Relaxed structures: W2Mo13

Films of W2Mo13 were cut with (001), (010), (100) or (110) faces. Each has the bulk's composition, and bare surfaces. Indices refer to the conventional cell of the ordered crystal (P-1). On the cubic axes of the simpler crystal in which Mo and W aren't told apart, (001) is of the type {721}, (010) is of the type {211} and (100) is of the type {421}. The in-plane lattice was held at the bulk's, and all atoms relaxed.

W2Mo13 (P-1), relaxed in PBEsol:
{"group": "P-1", "cell": {"a": 5.193, "b": 7.005, "c": 7.009, "alpha": 66.41, "beta": 82.18, "gamma": 82.3}, "sites": [["Mo", "1a", 0, 0, 0], ["Mo", "2i", 0.0669, 0.3999, 0.7337], ["Mo", "2i", 0.1995, 0.2005, 0.1995], ["Mo", "2i", 0.2671, 0.6, 0.933], ["Mo", "2i", 0.3338, 0.0003, 0.6668], ["Mo", "2i", 0.3995, 0.4003, 0.3999], ["Mo", "2i", 0.466, 0.8002, 0.133], ["W", "2i", 0.1333, 0.8003, 0.4666]]}

The (100) surface of W2Mo13 (P-1), 10.2 Å film, relaxed in r2SCAN:
30
Lattice="7.0505 -0.0021 0 -2.8214 6.4656 0 0 0 22.9012" pbc="T T F"
Mo 4.256 4.9 6.686
Mo 3.58 2.389 7.012
Mo 0.051 6.166 7.276
Mo -0.681 3.621 7.587
Mo 5.639 1.005 7.884
W 2.13 4.816 8.164
Mo 1.433 2.178 8.515
Mo -2.114 6.012 8.831
Mo 4.243 3.369 9.236
W 3.525 0.751 9.541
Mo -0.01 4.596 9.895
Mo -0.705 1.985 10.232
Mo 2.817 5.83 10.583
Mo 2.107 3.225 10.918
Mo 1.414 0.615 11.278
Mo 4.947 4.485 11.623
Mo 4.254 1.875 11.983
Mo 0.722 5.735 12.318
Mo 0.016 3.117 12.669
Mo 6.371 0.504 13.006
W 2.835 4.349 13.36
Mo 2.117 1.731 13.665
Mo -1.397 5.555 14.071
Mo 4.927 2.922 14.387
W 4.23 0.284 14.738
Mo 0.722 4.094 15.017
Mo -0.009 1.481 15.314
Mo 3.488 5.399 15.625
Mo 2.781 2.711 15.889
Mo 2.105 0.2 16.215

The (100) surface of W2Mo13 (P-1), 10.2 Å film, relaxed in PBEsol:
30
Lattice="7.0088 0 0 -2.8027 6.4196 0 0 0 22.9012" pbc="T T F"
Mo 4.241 4.863 6.724
Mo 3.556 2.365 7.034
Mo 0.045 6.136 7.304
Mo -0.677 3.591 7.609
Mo 5.607 0.994 7.899
W 2.114 4.781 8.18
Mo 1.421 2.162 8.529
Mo -2.101 5.972 8.856
Mo 4.22 3.349 9.252
W 3.505 0.752 9.559
Mo -0.007 4.566 9.907
Mo -0.697 1.972 10.242
Mo 2.804 5.79 10.587
Mo 2.095 3.204 10.923
Mo 1.404 0.612 11.279
Mo 4.92 4.454 11.622
Mo 4.23 1.862 11.978
Mo 0.718 5.696 12.314
Mo 0.013 3.095 12.659
Mo 6.332 0.5 12.994
W 2.82 4.315 13.342
Mo 2.105 1.717 13.649
Mo -1.386 5.514 14.045
Mo 4.904 2.904 14.372
W 4.21 0.285 14.721
Mo 0.718 4.072 15.002
Mo -0.007 1.475 15.292
Mo 3.477 5.349 15.597
Mo 2.768 2.701 15.867
Mo 2.083 0.203 16.177
